Relaxed surfaces of LiCrO3 (R3c)

Miller indices refer to the conventional cell with roughly a = 4.9 Å, c = 12.9 Å. A slab's termination, or an adsorbate's site, needn't be the most stable one. Unless it was free, the lattice is the bulk crystal's, which may come from another functional.

A (21-31) slab (14 Cr, 14 Li and 42 O atoms, net moment 14 μB), relaxed in r2SCAN with the first 30 atoms held:
70
Lattice="5.2303 0 0 -1.6482 10.9808 0 0 0 26.4255" pbc="T T F"
O 3.475 1.203 10.919
Cr 0.471 4.663 11.082
O 2.061 7.729 11.329
Li 3.244 3.124 11.434
O 3.255 10.093 11.742
Cr 0.148 1.185 11.878
O 3.797 5.096 11.938
O -0.554 7.863 11.914
O -0.005 2.855 12.105
Li 1.274 10.627 12.23
O 1.182 5.227 12.51
Cr 3.408 8.688 12.673
O 1.416 0.772 12.92
Li 0.951 7.149 13.025
O 2.61 3.136 13.334
O 4.031 0.906 13.505
Cr 3.086 5.209 13.469
O 1.505 9.12 13.529
O 2.932 6.879 13.696
Li 0.629 3.67 13.821
O -1.11 9.251 14.102
Cr 2.764 1.731 14.265
O 4.354 4.797 14.511
Li 0.307 0.192 14.617
O 0.317 7.161 14.925
O 0.86 2.164 15.12
O 1.739 4.93 15.097
Cr 0.793 9.234 15.06
O 0.639 10.904 15.288
Li 3.567 7.695 15.412
O 3.415 7.658 6.702
O 1.642 3.894 7.553
Cr 3.016 7.504 8.209
Li 0.065 5.104 8.263
O 2.217 1.163 8.449
O 1.472 8.008 8.518
Li 0.445 2.041 8.629
Cr 2.724 4.105 8.736
O 3.129 5.842 8.727
O 2.758 10.887 8.783
O 4.286 3.472 8.857
O -1.131 8.222 9.263
Cr 3.052 0.323 9.538
O 0.315 6.036 9.968
Li -1.249 10.042 9.956
O 1.854 3.773 10.207
O 0.661 9.917 10.2
Cr 0.631 7.949 10.288
O 0.717 1.129 10.381
Li 3.509 6.602 10.775
O 3.373 2.323 15.662
Cr 0.429 5.743 15.787
O 2.201 8.854 16.305
Li 3.192 4.178 16.373
O 4.812 0.42 16.698
Cr 0.387 2.034 16.711
Li 2.971 0.742 16.818
O 3.818 6.066 16.759
O -0.368 9.017 16.94
O -0.185 3.478 17.239
O 0.999 6.153 17.222
Cr 3.372 9.712 17.31
O 1.645 1.723 17.653
Li 1.1 7.97 17.969
Cr 3.411 5.89 18.43
O 2.622 4.453 18.518
Li 0.767 4.528 18.65
O 2.858 9.774 18.793
O 2.561 7.138 18.979
O -0.463 5.797 19.295

A (21-31) slab (14 Cr, 14 Li and 42 O atoms, net moment 14 μB), relaxed in r2SCAN with the first 30 atoms held:
70
Lattice="5.2303 0 0 -1.6482 10.9808 0 0 0 26.5971" pbc="T T F"
O -1.11 8.159 11.091
Cr 2.764 0.639 11.254
O 4.354 3.704 11.5
Li -1.341 10.081 11.606
O 0.317 6.068 11.914
Cr 0.793 8.142 12.049
O 0.86 1.072 12.109
O 1.739 3.838 12.086
O 0.639 9.812 12.277
Li 3.567 6.603 12.401
O 3.475 1.203 12.682
Cr 0.471 4.663 12.845
O 2.061 7.729 13.092
Li 3.244 3.124 13.197
O 3.255 10.093 13.505
Cr 0.148 1.185 13.641
O 3.797 5.096 13.701
O -0.554 7.863 13.677
O -0.005 2.855 13.868
Li 1.274 10.627 13.993
O 1.182 5.227 14.273
Cr 3.408 8.688 14.436
O 1.416 0.772 14.683
Li 0.951 7.149 14.788
O 2.61 3.136 15.097
Cr 3.086 5.209 15.232
O 4.031 0.906 15.268
O 1.505 9.12 15.292
O 2.932 6.879 15.459
Li 0.629 3.67 15.584
O -0.123 3.63 6.981
O 2.116 2.497 7.403
O 4.712 0.124 7.5
Cr 0.844 3.144 8.114
Li 3.506 2.188 8.558
O 3.345 9.024 8.724
O 4.033 6.63 8.899
Cr 0.052 0.083 8.977
O 0.078 1.928 9.146
O 3.731 4.158 9.052
Li 1.334 9.512 9.203
O 1.235 4.308 9.263
O -0.048 10.706 9.621
Cr 3.266 7.744 9.738
Li 0.587 6.016 9.891
O 1.543 7.827 10.201
O 2.638 2.143 10.307
O 2.494 10.787 10.324
Cr 3.088 4.103 10.495
Li 0.669 2.582 10.885
O 2.852 5.683 10.866
Cr 2.62 1.6 15.921
Li 0.291 0.144 16.213
O -1.157 9.227 16.156
O 0.264 7.152 16.542
O 4.414 4.723 16.558
Cr 0.587 9.277 16.694
O 0.798 2.235 16.913
O 2.141 0.024 16.989
Li 2.985 7.938 17.083
O 1.814 5.069 17.198
Cr 0.299 5.757 17.374
O 3.428 2.134 17.809
Li 3.2 4.094 18.044
O 1.421 8.821 18.011
Cr -0.149 2.145 18.275
Li 2.284 0.647 18.699
O -0.185 6.059 18.846
O 0.309 0.807 19.062
O 0.062 3.434 19.185

A (10-10) slab (16 Cr, 16 Li and 48 O atoms, net moment 16 μB), relaxed in r2SCAN with the first 30 atoms held:
80
Lattice="4.8974 0 0 0 13.2005 0 0 0 25.9748" pbc="T T F"
O 0.931 0.9 11.381
O 3.967 7.5 11.381
Cr 2.449 0.176 11.572
O 4.303 3.1 11.568
Li 2.449 3.856 11.572
Cr 2.449 6.777 11.572
O 0.594 9.7 11.568
Li 2.449 10.457 11.572
O 0.924 5.3 11.766
O 3.973 11.9 11.766
O 3.379 5.3 12.795
O 1.518 11.9 12.795
O 3.043 0.9 12.982
Li 0 1.656 12.986
Cr 0 4.577 12.986
O 1.855 7.5 12.982
Li 0 8.256 12.986
Cr 0 11.177 12.986
O 1.525 3.1 13.18
O 3.373 9.7 13.18
O 3.967 3.1 14.209
O 0.931 9.7 14.209
Cr 2.449 2.376 14.399
O 0.594 5.3 14.396
Li 2.449 6.056 14.399
Cr 2.449 8.977 14.399
O 4.303 11.9 14.396
Li 2.449 12.657 14.399
O 0.924 0.9 14.594
O 3.973 7.5 14.594
O 3.979 7.469 5.966
Li 4.869 3.661 7.231
O 1.285 6.871 7.253
Cr 4.575 6.873 7.29
O 1.722 4.013 7.543
O 4.011 5.276 7.583
O 2.825 11.411 7.732
O 4.074 7.731 8.649
Li 2.16 7.948 8.561
Cr 2.759 4.357 8.737
O 0.995 9.69 8.741
O 3.936 3.047 8.767
Li 2.418 1.68 8.862
O 0.545 1.14 9
Cr 2.232 10.776 9.042
O 3.371 9.914 9.906
O 1.624 3.27 9.989
O 2.973 5.444 10.033
O 1.722 11.93 10.13
Cr 0.189 2.309 10.158
Cr 0.002 8.752 10.232
Li 4.876 12.78 10.172
O 3.291 0.821 10.298
Li 4.864 6.052 10.256
O 1.403 7.497 10.25
O 3.448 0.936 15.691
Li 0.105 3.768 15.667
Cr 0.076 6.71 15.704
O 1.645 7.439 15.669
Li 0.063 10.563 15.725
O 1.852 3.066 15.756
O 3.099 9.78 15.9
Cr 0.102 0.269 15.963
O 1.446 11.989 16.046
O 4.226 5.228 16.634
Cr 2.56 11.079 17.029
O 3.891 12.068 17.124
O 0.706 1.075 17.205
Li 2.478 1.918 17.217
Li 2.51 8.106 17.196
O 4.448 7.713 17.341
O 1.02 9.927 17.594
Cr 3.442 5.061 18.179
O 2.897 3.556 18.273
O 2.229 6.157 18.297
Cr 4.784 9.001 18.376
O 3.389 9.852 18.567
O 4.49 5.298 19.375
Li 0.935 6.561 19.607
O 0.466 8.407 19.755

A (11-20) slab (10 Cr, 10 Li and 30 O atoms, net moment 10 μB), relaxed in r2SCAN with the first 20 atoms held:
50
Lattice="5.2303 0 0 0.6446 7.1362 0 0 0 26.5235" pbc="T T F"
O 3.475 0.326 11.107
O 1.739 3.029 11.113
O 5.547 5.241 11.443
Cr 0.148 0.095 12.037
Li 3.244 2.085 12.037
Cr 0.471 3.663 12.037
Li 3.567 5.653 12.037
O 5.225 1.673 12.631
O 3.797 3.894 12.968
O 2.061 6.597 12.961
O 1.182 3.894 13.556
O 4.676 6.597 13.562
O 2.61 1.673 13.892
Cr 2.764 0.095 14.486
Li 0.629 2.085 14.486
Cr 3.086 3.663 14.486
Li 0.951 5.653 14.486
O 2.932 5.241 15.08
O 0.86 0.326 15.417
O 4.354 3.029 15.41
O 3.715 0.923 6.179
O 0.901 0.042 6.578
O 4.652 5.378 6.672
Li 2.123 1.736 6.804
Cr 5.234 6.973 6.954
O 2.637 3.639 7.135
Cr 3.745 4.456 7.943
O 5.04 7.111 8.61
O 2.309 1.504 8.703
O 4.888 3.701 8.854
O 2.88 5.613 9.032
Li 0.748 2.152 9.544
Cr 2.638 0.176 9.608
Li 0.967 5.608 9.601
O 0.974 0.217 10.47
O 3.589 0.217 16.054
Cr 0.023 0.176 16.915
Li 3.582 5.608 16.922
Li 3.363 2.152 16.98
O 5.495 5.613 17.492
O 2.273 3.701 17.67
O 4.924 1.504 17.82
O 2.424 7.111 17.914
Cr 1.13 4.456 18.581
O 5.252 3.639 19.388
Cr 2.619 6.973 19.569
Li 4.738 1.736 19.72
O 3.516 0.042 19.946
O 2.037 5.378 19.852
O 1.1 0.923 20.344

A (10-11) slab (6 Cr, 6 Li and 18 O atoms, net moment 6 μB), relaxed in r2SCAN with the first 13 atoms held:
30
Lattice="4.8974 0 0 -2.4487 4.6217 0 0 0 26.8784" pbc="T T F"
O 3.373 1.781 11.178
Li 0 0.347 11.435
O -0.594 4.248 11.663
O 0.931 2.096 12.158
Cr 2.449 1.465 12.56
O 3.973 0.119 13.197
Li 0 3.307 13.454
O 3.043 2.585 13.681
O 1.518 0.434 14.177
Cr 2.449 4.425 14.579
O 0.924 3.078 15.216
Li 2.449 1.645 15.473
O 4.303 0.923 15.7
O 2.539 4.266 7.39
O 3.064 1.041 8.209
Cr 4.377 0.284 8.676
O -0.929 3.392 9.196
O 0.503 1.344 9.538
Li 2.25 2.068 9.509
O 1.488 3.771 9.966
Cr -0.171 3.052 10.514
O -1.547 3.384 16.211
Cr -0.041 2.597 16.538
O 1.473 1.348 17.245
Li 2.399 4.538 17.306
O 0.612 3.833 18.014
O -0.899 1.722 18.31
Cr 2.575 0.829 18.427
Li 0.508 2.382 19.335
O 1.777 0.986 19.838
